Relaxed structures from a DFT study of a C dangling bond (backed by three Si) near the interface of nitrided SiO2 on the polar faces of 4H-SiC

They can include metastable forms and reference structures, such as a clean host or a free molecule. Learned potentials proposed many of the starting structures, and made any amorphous part.

A periodic cell (C83H2N13O62Si122, charge -1), relaxed in r2SCAN:
282
Lattice="11.0972 0 0 -0.4268 11.089 0 -0.4669 -0.38 26.8402" pbc="T T T"
C 7.984 0.693 0.552
C 2.023 2.06 0.722
C 3.282 7.291 0.693
C 0.212 7.947 0.697
C 10.123 2.936 0.806
C 6.337 6.514 0.768
N 5.002 1.371 0.929
C 1.181 5.054 0.858
N 8.373 8.78 0.897
N 5.403 9.559 0.874
N 2.448 10.25 0.945
N 10.541 10.968 0.906
N 7.084 3.603 0.975
N 4.183 4.275 0.969
N 9.248 5.817 1.01
Si 9.732 1.14 1.312
Si 5.016 7.843 1.291
Si 1.989 8.545 1.33
Si 10.05 9.28 1.302
Si 7.102 9.999 1.259
Si 1.575 0.331 1.361
Si 6.675 1.9 1.352
Si 3.748 2.59 1.359
Si 0.769 3.395 1.405
Si 8.776 4.135 1.427
Si 5.821 4.77 1.433
Si 2.858 5.492 1.367
Si -0.111 6.202 1.445
Si 8.055 7.063 1.409
Si 4.134 10.754 1.363
C 9.679 1.128 3.221
C 6.706 1.852 3.248
C 4.99 7.77 3.208
C 1.99 8.492 3.234
C 10.12 9.237 3.22
C 7.125 10.024 3.193
C 1.574 0.372 3.257
C 3.708 2.587 3.263
C 0.736 3.316 3.303
C 8.826 4.084 3.302
C 5.851 4.825 3.305
C 2.884 5.561 3.283
C -0.133 6.291 3.324
C 7.977 7.053 3.287
C 4.138 10.729 3.256
Si 8.835 10.483 3.846
Si 6.272 0.136 3.877
Si 3.282 0.868 3.889
Si 0.297 1.603 3.885
Si 8.405 2.351 3.887
Si 5.419 3.087 3.895
Si 2.441 3.832 3.899
Si 10.55 4.558 3.914
Si 7.553 5.323 3.918
Si 4.569 6.055 3.896
Si 1.586 6.772 3.895
Si 9.69 7.531 3.905
Si 6.695 8.291 3.86
Si 3.704 9 3.862
Si 0.719 9.733 3.872
C 6.272 0.134 5.785
C 3.286 0.869 5.791
C 0.296 1.599 5.787
C 8.409 2.347 5.788
C 5.429 3.09 5.791
C 2.444 3.831 5.797
C 10.544 4.565 5.805
C 7.554 5.321 5.806
C 4.578 6.06 5.796
C 1.585 6.786 5.799
C 9.683 7.535 5.8
C 6.691 8.279 5.775
C 3.708 9 5.777
C 0.724 9.731 5.777
C 8.832 10.476 5.76
Si 1.577 0.365 6.396
Si 9.687 1.106 6.392
Si 6.704 1.857 6.412
Si 3.722 2.599 6.405
Si 0.733 3.331 6.401
Si 8.832 4.081 6.402
Si 5.848 4.822 6.416
Si 2.873 5.559 6.407
Si -0.131 6.3 6.403
Si 7.976 7.047 6.415
Si 4.991 7.779 6.413
Si 2.004 8.507 6.416
Si 10.114 9.254 6.408
Si 7.125 9.995 6.403
Si 4.137 10.726 6.408
C 1.582 0.362 8.284
C 9.686 1.102 8.279
C 6.703 1.86 8.309
C 3.73 2.601 8.292
C 0.734 3.334 8.292
C 8.825 4.087 8.283
C 5.846 4.819 8.313
C 2.875 5.56 8.296
C -0.135 6.306 8.29
C 7.978 7.043 8.316
C 4.99 7.776 8.313
C 2.003 8.509 8.323
C 10.117 9.259 8.31
C 7.124 9.992 8.305
C 4.137 10.725 8.313
Si -0.119 -0.107 8.933
Si 7.984 0.627 8.933
Si 4.994 1.365 8.937
Si 2.032 2.078 8.886
Si 10.092 2.837 8.866
Si 7.129 3.591 8.934
Si 4.141 4.325 8.945
Si 1.161 5.093 8.889
Si 9.266 5.803 8.93
Si 6.269 6.545 8.943
Si 0.29 8.02 8.949
Si 8.41 8.77 8.938
Si 5.417 9.493 8.944
Si 3.285 7.277 8.954
Si 2.428 10.233 8.952
C 10.085 2.836 10.721
C -0.111 -0.097 10.844
C 7.986 0.633 10.836
C 4.991 1.366 10.838
C 2.043 2.068 10.753
C 7.136 3.597 10.835
C 1.164 5.106 10.756
C 9.27 5.801 10.839
C 6.273 6.544 10.845
C 8.413 8.779 10.838
C 4.145 4.328 10.861
C 3.278 7.27 10.868
C 0.278 8.018 10.865
C 5.412 9.484 10.851
C 2.422 10.229 10.87
Si 0.731 3.334 11.156
Si 9.707 1.144 11.439
Si 6.698 1.873 11.444
Si 8.864 4.064 11.44
Si 7.988 7.048 11.441
Si 1.589 0.395 11.503
Si 3.703 2.6 11.465
Si 5.864 4.822 11.481
Si 2.843 5.541 11.492
Si -0.122 6.276 11.491
Si 4.984 7.751 11.495
Si 1.983 8.495 11.491
Si 10.117 9.281 11.478
Si 7.118 9.999 11.458
Si 4.138 10.726 11.465
C 0.734 3.329 12.883
C 9.725 1.172 13.342
C 6.683 1.885 13.317
C 7.998 7.059 13.309
C 7.109 10.01 13.349
C 3.688 2.612 13.38
C 8.9 4.051 13.365
C 5.904 4.833 13.401
C 2.825 5.505 13.438
C 4.967 7.724 13.423
C 1.967 8.487 13.38
C 10.112 9.314 13.393
C 4.136 10.714 13.36
C 1.592 0.418 13.501
C -0.128 6.254 13.452
Si 0.357 1.84 13.907
Si 8.405 2.36 13.932
Si 2.212 3.737 13.898
Si -0.375 4.384 13.908
Si 7.663 5.332 13.933
Si 3.683 8.985 13.936
Si 6.254 0.161 13.953
Si 3.333 0.889 14.015
Si 5.422 3.129 13.996
Si 9.676 7.585 13.964
Si 6.698 8.265 13.979
Si 8.803 10.555 13.951
Si 4.552 5.965 14.063
Si 1.567 6.735 14.092
Si 0.717 9.747 14.076
C 0.733 3.302 15.205
O 7.957 5.455 15.55
H 6.71 8.258 15.46
O 3.639 0.972 15.643
O 8.388 2.193 15.574
O 3.488 8.949 15.562
O 8.554 10.74 15.59
N 6.3 0.411 15.7
O 4.556 5.685 15.707
N 9.507 7.781 15.678
N 5.378 3.107 15.761
N 0.736 9.436 15.828
N 1.635 6.804 15.875
Si 7.923 0.756 16.202
Si 5.058 1.469 16.304
H 0.717 3.277 16.295
Si 2.134 8.448 16.303
Si 8.991 6.326 16.442
Si 5.019 4.501 16.742
O 10.363 5.452 16.716
Si -0.622 8.784 16.707
Si 0.616 6.266 17.193
O 6.133 5.176 17.723
O 0.032 7.696 17.734
O 7.918 0.87 17.781
O 3.924 3.939 17.843
O 8.23 6.778 17.764
O 2.592 8.444 17.831
O 9.758 9.698 17.835
O 4.909 1.523 17.921
Si 6.884 6.352 18.538
O 1.169 5.67 18.619
O 5.964 7.679 18.699
O 0.293 0.654 18.818
Si 4.004 2.598 18.768
O 2.518 2.002 18.974
Si 10.018 10.48 19.224
Si 7.628 0.394 19.29
O 6.038 10.345 19.335
Si 2.474 8.868 19.371
O 2.09 10.439 19.392
Si 1.725 0.752 19.579
O 9.014 -0.226 19.797
Si 5.545 8.84 19.754
O 7.445 5.812 19.946
Si 0.687 6.387 20.041
O 3.954 8.78 19.999
O 7.421 1.751 20.137
O 10.145 6.225 20.113
O 1.434 7.851 20.097
O 4.633 2.813 20.229
O -0.369 9.819 20.56
Si 8.816 5.529 20.768
O 8.941 3.899 20.874
O 1.403 0.883 21.173
O 6.233 8.443 21.151
Si 7.928 2.717 21.351
O 1.193 5.67 21.401
Si 5.142 2.624 21.753
Si 0.208 10.684 21.837
O 6.559 3.403 21.901
O 5.473 1.081 22.148
O 8.592 6.155 22.227
O 7.598 10.421 22.152
O 8.65 1.831 22.499
Si 6.609 9.203 22.514
O 10.519 0.042 22.775
O 4.006 3.116 22.767
O 1.269 9.922 22.792
Si 8.963 0.322 23.01
Si 1.311 5.793 23.012
O 5.309 9.816 23.244
O 2.362 6.945 23.432
Si 5.289 0.249 23.529
O 1.866 4.379 23.52
Si 7.765 6.617 23.521
O 7.34 8.164 23.46
O 6.44 5.697 23.686
O 3.721 0.257 23.826
O -0.071 6.125 23.757
Si 3.199 3.667 24.052
Si 2.049 10.385 24.15
O 8.605 -0.012 24.567
O 4.616 7.323 24.647
O 6.14 0.866 24.779
O 4.223 4.686 24.779
Si 5.318 5.869 24.829
O 8.684 6.576 24.819
Si 3.021 7.548 24.775
O 2.623 9.091 24.901
O 1.522 0.15 25.12
O 2.657 2.535 25.064
Si 10.163 6.037 25.132
O -0.058 2.148 25.203
O 8.28 2.344 25.351
O 9.914 4.455 25.402
Si 7.603 0.857 25.524
Si 1.423 1.674 25.694
Si 9.744 2.915 25.831
O 2.56 6.747 26.104
O -0.284 7.185 26.122
O 6.134 5.887 26.213

A periodic cell (C83H2N13O62Si122, net moment 1 μB), relaxed in r2SCAN:
282
Lattice="11.0972 0 0 -0.4268 11.089 0 -0.4669 -0.38 26.8402" pbc="T T T"
C 7.983 0.71 0.543
C 2.022 2.06 0.712
C 3.281 7.294 0.682
C 0.203 7.955 0.69
C 10.124 2.933 0.803
C 6.333 6.518 0.753
N 4.999 1.379 0.922
N 8.367 8.789 0.886
N 5.4 9.57 0.863
N 2.443 10.251 0.941
N 10.537 10.973 0.899
N 7.089 3.61 0.969
N 4.188 4.285 0.963
C 1.184 5.063 0.992
N 9.236 5.827 1.007
Si 9.722 1.134 1.312
Si 6.675 1.905 1.35
Si 5.021 7.857 1.276
Si 1.987 8.552 1.331
Si 10.039 9.292 1.297
Si 7.098 10.012 1.25
Si 1.571 0.325 1.36
Si 3.752 2.59 1.36
Si 0.752 3.321 1.427
Si 8.77 4.136 1.43
Si 5.835 4.779 1.431
Si 2.94 5.519 1.391
Si 8.038 7.08 1.405
Si 4.133 10.76 1.36
Si -0.182 6.262 1.469
C 1.571 0.379 3.25
C 9.676 1.134 3.216
C 6.703 1.859 3.241
C 4.986 7.776 3.193
C 1.986 8.498 3.228
C 10.117 9.242 3.211
C 7.121 10.032 3.183
C 4.135 10.735 3.248
C 3.706 2.594 3.256
C 0.737 3.33 3.302
C 8.824 4.089 3.297
C 5.848 4.83 3.298
C 2.871 5.565 3.28
C -0.134 6.295 3.326
C 7.971 7.061 3.279
Si 8.829 10.489 3.847
Si 6.269 0.142 3.877
Si 3.28 0.871 3.89
Si 0.291 1.6 3.889
Si 8.4 2.354 3.889
Si 5.419 3.091 3.897
Si 2.446 3.831 3.908
Si 10.539 4.563 3.923
Si 7.549 5.331 3.92
Si 4.575 6.065 3.897
Si 1.582 6.788 3.903
Si 9.678 7.545 3.91
Si 6.69 8.3 3.858
Si 3.703 9.008 3.862
Si 0.715 9.739 3.873
C 6.269 0.14 5.779
C 3.284 0.875 5.785
C 0.293 1.607 5.78
C 8.406 2.353 5.783
C 5.426 3.095 5.786
C 2.442 3.836 5.794
C 10.542 4.571 5.802
C 7.551 5.326 5.801
C 4.572 6.065 5.787
C 1.581 6.792 5.795
C 9.68 7.54 5.795
C 6.688 8.285 5.768
C 3.705 9.006 5.77
C 0.721 9.737 5.772
C 8.829 10.481 5.754
Si 1.576 0.371 6.397
Si 9.683 1.111 6.394
Si 6.7 1.861 6.414
Si 3.721 2.602 6.409
Si 0.73 3.337 6.406
Si 8.827 4.086 6.406
Si 5.845 4.826 6.418
Si 2.869 5.565 6.412
Si -0.134 6.306 6.409
Si 7.971 7.052 6.417
Si 4.987 7.786 6.413
Si 2.002 8.514 6.418
Si 10.111 9.261 6.411
Si 7.122 10 6.404
Si 4.135 10.731 6.41
C 1.579 0.367 8.279
C 9.684 1.107 8.274
C 6.701 1.865 8.305
C 3.728 2.606 8.289
C 0.731 3.339 8.288
C 8.822 4.091 8.279
C 5.842 4.824 8.308
C 2.873 5.565 8.293
C -0.138 6.311 8.287
C 7.975 7.048 8.311
C 4.987 7.78 8.307
C 2.001 8.514 8.319
C 10.114 9.263 8.306
C 7.122 9.997 8.3
C 4.134 10.729 8.308
Si -0.121 -0.102 8.935
Si 7.981 0.632 8.934
Si 4.992 1.369 8.938
Si 2.03 2.082 8.888
Si 10.089 2.841 8.868
Si 7.126 3.596 8.935
Si 4.139 4.33 8.947
Si 1.159 5.098 8.891
Si 9.263 5.808 8.932
Si 6.267 6.549 8.944
Si 8.407 8.775 8.94
Si 5.415 9.498 8.945
Si 3.283 7.282 8.955
Si 0.287 8.025 8.951
Si 2.425 10.238 8.953
C 10.082 2.839 10.718
C -0.113 -0.093 10.841
C 7.984 0.637 10.832
C 4.988 1.37 10.835
C 2.041 2.072 10.751
C 7.134 3.601 10.831
C 1.161 5.11 10.754
C 9.268 5.805 10.836
C 6.271 6.548 10.841
C 8.411 8.783 10.835
C 5.41 9.488 10.847
C 4.143 4.332 10.857
C 3.276 7.274 10.864
C 0.276 8.021 10.861
C 2.42 10.233 10.866
Si 0.728 3.338 11.157
Si 9.705 1.147 11.44
Si 6.696 1.876 11.445
Si 8.862 4.067 11.442
Si 7.986 7.051 11.441
Si 1.586 0.398 11.505
Si 3.701 2.604 11.466
Si 5.861 4.826 11.482
Si 2.841 5.544 11.493
Si -0.124 6.28 11.492
Si 4.982 7.755 11.496
Si 1.981 8.499 11.491
Si 10.115 9.284 11.479
Si 7.116 10.003 11.458
Si 4.136 10.73 11.465
C 0.732 3.332 12.882
C 9.723 1.175 13.34
C 6.681 1.888 13.315
C 7.996 7.062 13.307
C 7.108 10.013 13.346
C 3.686 2.615 13.377
C 8.898 4.054 13.364
C 5.902 4.836 13.398
C 2.823 5.507 13.433
C -0.13 6.257 13.449
C 4.966 7.727 13.42
C 1.965 8.491 13.377
C 10.11 9.316 13.391
C 4.134 10.717 13.357
C 1.59 0.421 13.499
Si 0.356 1.843 13.907
Si 8.403 2.362 13.934
Si 2.211 3.74 13.898
Si -0.377 4.387 13.909
Si 7.66 5.335 13.932
Si 3.682 8.988 13.935
Si 6.253 0.163 13.952
Si 3.332 0.892 14.014
Si 5.42 3.132 13.996
Si 9.674 7.588 13.964
Si 6.696 8.268 13.978
Si 8.802 10.557 13.951
Si 4.55 5.967 14.062
Si 1.566 6.738 14.089
Si 0.716 9.749 14.077
C 0.733 3.304 15.204
O 7.952 5.46 15.548
H 6.708 8.261 15.459
O 3.638 0.974 15.64
O 8.387 2.192 15.575
O 3.487 8.951 15.56
O 8.554 10.738 15.588
N 6.3 0.411 15.697
O 4.552 5.685 15.705
N 9.504 7.784 15.678
N 5.376 3.108 15.758
N 0.736 9.437 15.828
N 1.636 6.805 15.869
Si 7.922 0.753 16.202
Si 5.058 1.468 16.301
H 0.717 3.279 16.293
Si 2.135 8.448 16.304
Si 8.988 6.328 16.44
Si 5.016 4.501 16.74
O 10.361 5.452 16.707
Si -0.622 8.784 16.708
Si 0.615 6.264 17.183
O 6.13 5.177 17.718
O 0.034 7.692 17.732
O 7.916 0.857 17.782
O 3.924 3.936 17.843
O 8.23 6.778 17.765
O 2.598 8.438 17.831
O 9.759 9.695 17.84
O 4.912 1.52 17.919
Si 6.884 6.347 18.537
O 1.17 5.662 18.606
O 5.968 7.673 18.718
O 0.297 0.649 18.828
Si 4.007 2.594 18.764
O 2.524 1.997 18.979
Si 10.021 10.476 19.227
Si 7.629 0.382 19.29
Si 2.479 8.859 19.371
O 6.042 10.333 19.353
O 2.093 10.429 19.395
Si 1.733 0.746 19.58
O 9.017 -0.229 19.805
Si 5.546 8.831 19.772
O 7.447 5.797 19.941
Si 0.692 6.378 20.024
O 3.955 8.77 20.013
O 7.416 1.737 20.14
O 10.15 6.215 20.112
O 1.437 7.84 20.097
O 4.641 2.807 20.227
O -0.367 9.812 20.566
Si 8.82 5.513 20.753
O 8.946 3.885 20.867
O 1.418 0.874 21.178
O 6.23 8.437 21.178
Si 7.934 2.704 21.344
O 1.201 5.65 21.383
Si 5.149 2.605 21.745
Si 0.222 10.674 21.835
O 6.566 3.378 21.914
O 5.463 1.058 22.145
O 8.591 6.131 22.218
O 7.628 10.401 22.173
O 8.668 1.824 22.494
Si 6.633 9.19 22.535
O 10.545 0.035 22.793
O 4.01 3.097 22.765
O 1.286 9.907 22.79
Si 8.989 0.321 23.009
Si 1.314 5.774 22.987
O 5.35 9.811 23.291
O 2.367 6.918 23.428
Si 5.303 0.242 23.536
O 1.856 4.362 23.522
Si 7.756 6.585 23.503
O 7.37 8.143 23.48
O 6.413 5.692 23.666
O -0.072 6.118 23.735
O 3.74 0.226 23.862
Si 3.199 3.653 24.037
Si 2.057 10.358 24.15
O 8.628 0.024 24.578
O 4.604 7.312 24.683
O 6.151 0.902 24.772
O 4.21 4.676 24.779
Si 5.309 5.856 24.823
O 8.665 6.461 24.814
Si 3.007 7.522 24.775
O 2.595 9.058 24.92
O 1.528 0.125 25.123
O 2.653 2.531 25.068
Si 10.175 6.036 25.109
O -0.056 2.125 25.202
O 8.289 2.393 25.345
Si 7.61 0.891 25.511
O 10.091 4.465 25.53
Si 1.429 1.647 25.675
Si 9.762 2.909 25.832
O 2.532 6.705 26.104
O -0.281 7.166 26.118
O 6.137 5.865 26.206

A periodic cell (C83H2N13O62Si122, charge +1), relaxed in r2SCAN:
282
Lattice="11.0972 0 0 -0.4268 11.089 0 -0.4669 -0.38 26.8402" pbc="T T T"
C 7.982 0.729 0.536
C 2.022 2.066 0.708
C 6.331 6.526 0.741
C 3.275 7.302 0.668
C 0.197 7.963 0.682
C 10.126 2.939 0.809
N 4.995 1.388 0.918
N 8.362 8.799 0.88
N 5.395 9.583 0.854
N 2.437 10.256 0.937
N 10.532 10.979 0.896
N 7.089 3.618 0.965
N 4.189 4.293 0.96
N 9.227 5.836 1.014
C 1.184 5.067 1.099
Si 7.093 10.027 1.24
Si 9.715 1.137 1.31
Si 6.673 1.912 1.345
Si 5.021 7.871 1.258
Si 1.981 8.56 1.327
Si 10.03 9.303 1.295
Si 1.565 0.326 1.355
Si 3.751 2.592 1.358
Si 0.748 3.293 1.431
Si 8.763 4.141 1.432
Si 5.842 4.789 1.425
Si 2.973 5.531 1.374
Si 8.026 7.096 1.402
Si 4.128 10.769 1.353
Si -0.214 6.287 1.477
C 1.564 0.386 3.243
C 9.667 1.141 3.212
C 6.696 1.868 3.236
C 4.976 7.785 3.179
C 1.978 8.506 3.222
C 10.108 9.252 3.207
C 7.113 10.042 3.175
C 4.128 10.744 3.24
C 3.7 2.602 3.251
C 0.73 3.347 3.313
C 8.816 4.098 3.296
C 5.841 4.838 3.29
C 2.842 5.566 3.279
C -0.141 6.303 3.339
C 7.96 7.071 3.275
Si 8.818 10.496 3.846
Si 6.262 0.152 3.873
Si 3.274 0.877 3.887
Si 0.278 1.594 3.886
Si 8.39 2.361 3.89
Si 5.414 3.098 3.895
Si 2.444 3.831 3.912
Si 10.523 4.572 3.93
Si 7.541 5.342 3.92
Si 4.58 6.08 3.884
Si 1.571 6.806 3.91
Si 9.66 7.563 3.911
Si 6.682 8.313 3.854
Si 3.695 9.019 3.857
Si 0.706 9.747 3.872
C 8.821 10.491 5.75
C 6.262 0.149 5.774
C 3.277 0.884 5.779
C 0.286 1.619 5.773
C 8.397 2.362 5.779
C 5.418 3.103 5.781
C 2.434 3.846 5.792
C 10.532 4.581 5.803
C 7.541 5.336 5.797
C 4.558 6.073 5.774
C 1.572 6.802 5.795
C 9.672 7.548 5.795
C 6.678 8.294 5.761
C 3.696 9.016 5.763
C 0.712 9.747 5.767
Si 1.571 0.38 6.396
Si 9.671 1.12 6.393
Si 6.692 1.869 6.413
Si 3.716 2.608 6.409
Si 0.721 3.345 6.408
Si 8.814 4.094 6.407
Si 5.836 4.831 6.414
Si 2.86 5.574 6.414
Si -0.144 6.317 6.413
Si 7.959 7.061 6.418
Si 4.977 7.799 6.41
Si 1.995 8.527 6.42
Si 10.103 9.273 6.412
Si 7.112 10.01 6.404
Si 4.128 10.741 6.408
C 1.571 0.379 8.273
C 9.677 1.118 8.269
C 6.692 1.875 8.3
C 3.719 2.616 8.284
C 0.723 3.35 8.284
C 8.814 4.102 8.277
C 5.832 4.835 8.3
C 2.864 5.575 8.289
C -0.146 6.322 8.286
C 7.967 7.058 8.307
C 4.978 7.788 8.3
C 1.993 8.524 8.315
C 10.106 9.274 8.302
C 7.113 10.007 8.295
C 4.126 10.739 8.303
Si -0.129 -0.092 8.935
Si 7.973 0.641 8.934
Si 4.985 1.378 8.938
Si 2.022 2.091 8.887
Si 10.08 2.851 8.867
Si 7.117 3.605 8.934
Si 4.132 4.339 8.947
Si 1.151 5.108 8.892
Si 9.254 5.818 8.934
Si 6.258 6.56 8.943
Si 8.399 8.786 8.941
Si 5.407 9.507 8.944
Si 3.275 7.293 8.956
Si 0.28 8.036 8.953
Si 2.418 10.248 8.953
C 2.032 2.083 10.747
C 10.074 2.851 10.716
C -0.121 -0.082 10.838
C 7.976 0.648 10.828
C 4.98 1.381 10.83
C 7.125 3.613 10.826
C 1.153 5.121 10.752
C 9.259 5.816 10.834
C 6.263 6.56 10.836
C 8.403 8.794 10.831
C 5.402 9.498 10.842
C 4.135 4.343 10.853
C 3.268 7.285 10.86
C 0.268 8.032 10.858
C 2.411 10.244 10.861
Si 0.72 3.349 11.157
Si 9.697 1.158 11.441
Si 6.688 1.888 11.445
Si 8.853 4.079 11.444
Si 7.978 7.063 11.442
Si 1.578 0.409 11.507
Si 3.693 2.615 11.466
Si 5.853 4.838 11.483
Si 2.834 5.556 11.494
Si -0.133 6.292 11.495
Si 4.974 7.766 11.497
Si 1.973 8.511 11.491
Si 10.107 9.295 11.481
Si 7.107 10.014 11.458
Si 4.128 10.741 11.465
C 0.723 3.344 12.881
C 9.715 1.185 13.338
C 6.674 1.899 13.312
C 7.988 7.074 13.305
C 7.1 10.024 13.342
C 3.678 2.626 13.373
C 8.89 4.065 13.362
C 5.894 4.847 13.395
C 2.816 5.519 13.43
C -0.138 6.269 13.447
C 4.958 7.738 13.416
C 1.958 8.502 13.372
C 10.104 9.327 13.388
C 4.127 10.728 13.353
C 1.582 0.432 13.495
Si 0.348 1.852 13.906
Si 8.396 2.372 13.935
Si 2.204 3.752 13.896
Si -0.385 4.4 13.91
Si 7.653 5.348 13.933
Si 3.675 9 13.934
Si 8.795 10.567 13.95
Si 6.246 0.175 13.951
Si 3.325 0.903 14.013
Si 5.413 3.143 13.996
Si 9.667 7.6 13.966
Si 6.689 8.279 13.978
Si 4.543 5.978 14.063
Si 1.56 6.751 14.088
Si 0.71 9.759 14.079
C 0.726 3.314 15.2
O 7.946 5.472 15.546
H 6.699 8.273 15.458
O 3.633 0.985 15.637
O 8.38 2.199 15.574
O 3.481 8.963 15.556
O 8.549 10.747 15.585
N 6.294 0.421 15.693
O 4.545 5.694 15.702
N 9.498 7.796 15.677
N 5.37 3.119 15.755
N 0.732 9.446 15.826
N 1.633 6.816 15.863
Si 7.916 0.759 16.203
Si 5.053 1.479 16.3
H 0.711 3.288 16.289
Si 2.133 8.458 16.306
Si 8.983 6.339 16.441
Si 5.012 4.512 16.741
O 10.357 5.462 16.697
Si -0.626 8.795 16.71
Si 0.612 6.271 17.177
O 6.128 5.191 17.713
O 0.033 7.7 17.727
O 7.911 0.853 17.782
O 3.925 3.945 17.846
O 8.227 6.788 17.767
O 2.601 8.442 17.83
O 9.761 9.706 17.843
O 4.913 1.528 17.917
Si 6.883 6.354 18.541
O 1.171 5.667 18.596
O 5.97 7.677 18.74
O 0.297 0.66 18.836
Si 4.008 2.602 18.764
O 2.526 2.005 18.976
Si 10.022 10.485 19.233
Si 7.629 0.381 19.292
Si 2.481 8.865 19.372
O 6.042 10.334 19.369
O 2.092 10.434 19.39
Si 1.737 0.753 19.578
O 9.018 -0.225 19.812
Si 5.545 8.834 19.793
O 7.449 5.792 19.939
Si 0.694 6.383 20.013
O 3.952 8.775 20.024
O 7.415 1.737 20.14
O 10.154 6.216 20.106
O 1.437 7.844 20.094
O 4.643 2.81 20.229
O -0.364 9.822 20.573
Si 8.826 5.509 20.741
O 8.954 3.882 20.859
O 1.433 0.881 21.18
O 6.223 8.445 21.206
Si 7.942 2.704 21.338
O 1.206 5.649 21.373
Si 5.159 2.599 21.741
Si 0.236 10.684 21.834
O 6.575 3.373 21.919
O 5.465 1.049 22.143
O 8.6 6.12 22.214
O 7.661 10.389 22.193
O 8.68 1.827 22.49
Si 6.657 9.187 22.558
O 10.571 0.049 22.808
O 4.027 3.09 22.774
O 1.303 9.913 22.788
Si 9.012 0.33 23.01
Si 1.326 5.771 22.971
O 5.391 9.822 23.338
O 2.378 6.914 23.421
Si 5.321 0.25 23.544
O 1.865 4.36 23.515
Si 7.762 6.566 23.495
O 7.397 8.13 23.498
O 6.404 5.695 23.655
O -0.057 6.115 23.734
O 3.761 0.221 23.889
Si 3.209 3.654 24.031
Si 2.069 10.358 24.15
O 8.649 0.064 24.587
O 4.603 7.316 24.71
O 6.163 0.948 24.769
O 4.207 4.682 24.788
Si 5.31 5.858 24.818
O 8.666 6.382 24.809
Si 3.005 7.521 24.769
O 2.586 9.052 24.929
O 1.538 0.127 25.127
O 2.659 2.543 25.078
Si 10.195 6.045 25.104
O -0.049 2.132 25.199
O 8.306 2.443 25.35
Si 7.622 0.932 25.499
O 10.2 4.492 25.627
Si 1.437 1.649 25.662
Si 9.786 2.927 25.838
O 2.512 6.698 26.098
O -0.294 7.196 26.11
O 6.146 5.861 26.201
